Relaxed structures from a DFT study of an adatom of Cl on free-standing monolayer 1T-SnS2

They can include metastable forms and reference structures, such as a clean host or a free molecule. Learned potentials proposed many of the starting structures, and made any amorphous part.

A slab (ClS72Sn36, charge -1), relaxed in rev-vdW-DF2:
109
Lattice="22.0974 0 0 -11.0487 19.1369 0 0 0 19" pbc="T T F"
S 5.547 1.078 6.534
S 9.216 1.065 6.534
S 12.881 1.065 6.534
S 16.55 1.077 6.533
S 3.706 4.266 6.534
S 7.375 4.258 6.539
S 11.049 4.254 6.539
S 14.723 4.258 6.539
S 18.391 4.266 6.533
S -1.837 7.44 6.529
S 1.837 7.44 6.53
S 9.208 7.442 6.54
S 12.889 7.442 6.539
S 16.568 7.45 6.533
S 5.53 7.45 6.534
S -3.681 10.633 6.535
S 0 10.634 6.535
S 3.681 10.633 6.535
S 7.362 10.625 6.535
S 11.048 10.622 6.54
S 14.735 10.624 6.534
S -5.525 13.827 6.531
S -1.841 13.821 6.536
S 1.84 13.821 6.536
S 5.525 13.827 6.531
S 9.208 13.795 6.535
S 12.89 13.795 6.535
S -3.688 17.009 6.531
S 0 17.009 6.535
S 3.688 17.009 6.53
S 0 4.213 6.566
S -7.401 17.031 6.568
S 7.401 17.031 6.568
S 1.804 1.042 6.686
S 20.294 1.041 6.686
S 11.049 17.055 6.688
Sn 7.356 0.009 8.009
Sn 11.049 0.002 8.018
Sn 14.741 0.008 8.009
Sn 3.639 0.062 7.999
Sn 18.457 0.062 7.999
Sn 1.873 3.123 7.999
Sn 20.224 3.122 7.998
Sn 5.529 3.193 8.026
Sn 9.208 3.19 8.023
Sn 12.89 3.19 8.023
Sn 16.569 3.193 8.026
Sn 0 6.346 8.014
Sn 3.685 6.367 8.009
Sn 7.366 6.38 8.023
Sn 11.049 6.379 8.026
Sn 14.732 6.38 8.023
Sn 18.413 6.367 8.008
Sn -5.525 9.568 8.018
Sn -1.84 9.559 8.016
Sn 1.84 9.559 8.017
Sn 5.526 9.569 8.019
Sn 9.207 9.569 8.024
Sn 12.891 9.569 8.023
Sn -3.691 12.764 8.017
Sn 0 12.759 8.022
Sn 3.691 12.764 8.017
Sn 7.378 12.764 8.011
Sn 11.049 12.753 8.027
Sn 14.72 12.763 8.01
Sn -5.553 15.965 8.016
Sn -1.85 15.952 8.017
Sn 1.85 15.952 8.017
Sn 5.553 15.965 8.016
Sn 9.282 15.955 8.002
Sn 12.815 15.954 8.001
S 7.381 2.133 9.508
S 11.049 2.128 9.508
S 14.717 2.133 9.508
S -1.853 5.295 9.483
S 1.852 5.296 9.484
S 5.537 5.326 9.508
S 9.211 5.319 9.509
S 12.887 5.319 9.509
S 16.561 5.326 9.508
S -3.683 8.5 9.498
S 0 8.493 9.497
S 3.683 8.501 9.498
S 7.366 8.505 9.508
S 11.049 8.501 9.509
S 14.731 8.505 9.508
S -5.529 11.698 9.498
S -1.844 11.693 9.5
S 1.844 11.693 9.5
S 5.529 11.698 9.499
S 9.205 11.679 9.51
S 12.893 11.679 9.509
S -7.389 14.885 9.485
S -3.694 14.891 9.499
S 0 14.888 9.5
S 3.693 14.891 9.499
S 7.389 14.886 9.486
S -5.537 18.095 9.485
S -1.846 18.077 9.498
S 1.846 18.077 9.498
S 5.537 18.095 9.485
S 3.729 2.154 9.551
S 18.368 2.154 9.551
S 11.049 14.831 9.553
S -0.001 2.424 9.792
S -8.95 17.926 9.794
S 8.951 17.928 9.794
Sn 0.001 0.002 10.095
Cl 0.003 0.007 12.471
